Relaxed crystal structures

Lu3Co8Zn (R-3m), relaxed in r2SCAN:
{"group": "R-3m", "cell": {"a": 4.905, "c": 24.477}, "sites": [["Lu", "3a", 0, 0, 0], ["Lu", "6c", 0, 0, 0.1383], ["Co", "6c", 0, 0, 0.335], ["Co", "18h", 0.1644, 0.8356, 0.2525], ["Zn", "3b", 0, 0, 0.5]]}

LuScCo4Al2 (P4/mmm), relaxed in r2SCAN:
{"group": "P4/mmm", "cell": {"a": 4.265, "c": 6.111}, "sites": [["Lu", "1a", 0, 0, 0], ["Sc", "1d", 0.5, 0.5, 0.5], ["Al", "1c", 0.5, 0.5, 0], ["Al", "1b", 0, 0, 0.5], ["Co", "4i", 0, 0.5, 0.2578]]}

LuScCo4B4 (P4/mmm), relaxed in r2SCAN:
{"group": "P4/mmm", "cell": {"a": 3.48, "c": 8.739}, "sites": [["Lu", "1a", 0, 0, 0], ["Sc", "1d", 0.5, 0.5, 0.5], ["Co", "4i", 0, 0.5, 0.2597], ["B", "2h", 0.5, 0.5, 0.1509], ["B", "2g", 0, 0, 0.3807]]}

LaLuCo4B4 (P4/mmm), relaxed in r2SCAN:
{"group": "P4/mmm", "cell": {"a": 3.536, "c": 9.663}, "sites": [["Lu", "1a", 0, 0, 0], ["La", "1d", 0.5, 0.5, 0.5], ["Co", "4i", 0, 0.5, 0.2291], ["B", "2h", 0.5, 0.5, 0.1315], ["B", "2g", 0, 0, 0.3185]]}

LuCo4B4 (P42212), relaxed in r2SCAN:
{"group": "P4_22_12", "cell": {"a": 6.808, "c": 3.831}, "sites": [["Lu", "2a", 0, 0, 0], ["Co", "8g", 0.3622, 0.8781, 0.638], ["B", "8g", 0.3293, 0.8133, 0.1418]]}

Lu2Co5B4 (Fmmm), relaxed in r2SCAN:
{"group": "Fmmm", "cell": {"a": 4.976, "b": 9.006, "c": 10.606}, "sites": [["Lu", "8i", 0, 0, 0.1424], ["Co", "4b", 0, 0, 0.5], ["Co", "8e", 0.25, 0.25, 0], ["Co", "8f", 0.25, 0.25, 0.25], ["B", "16m", 0, 0.345, 0.1324]]}
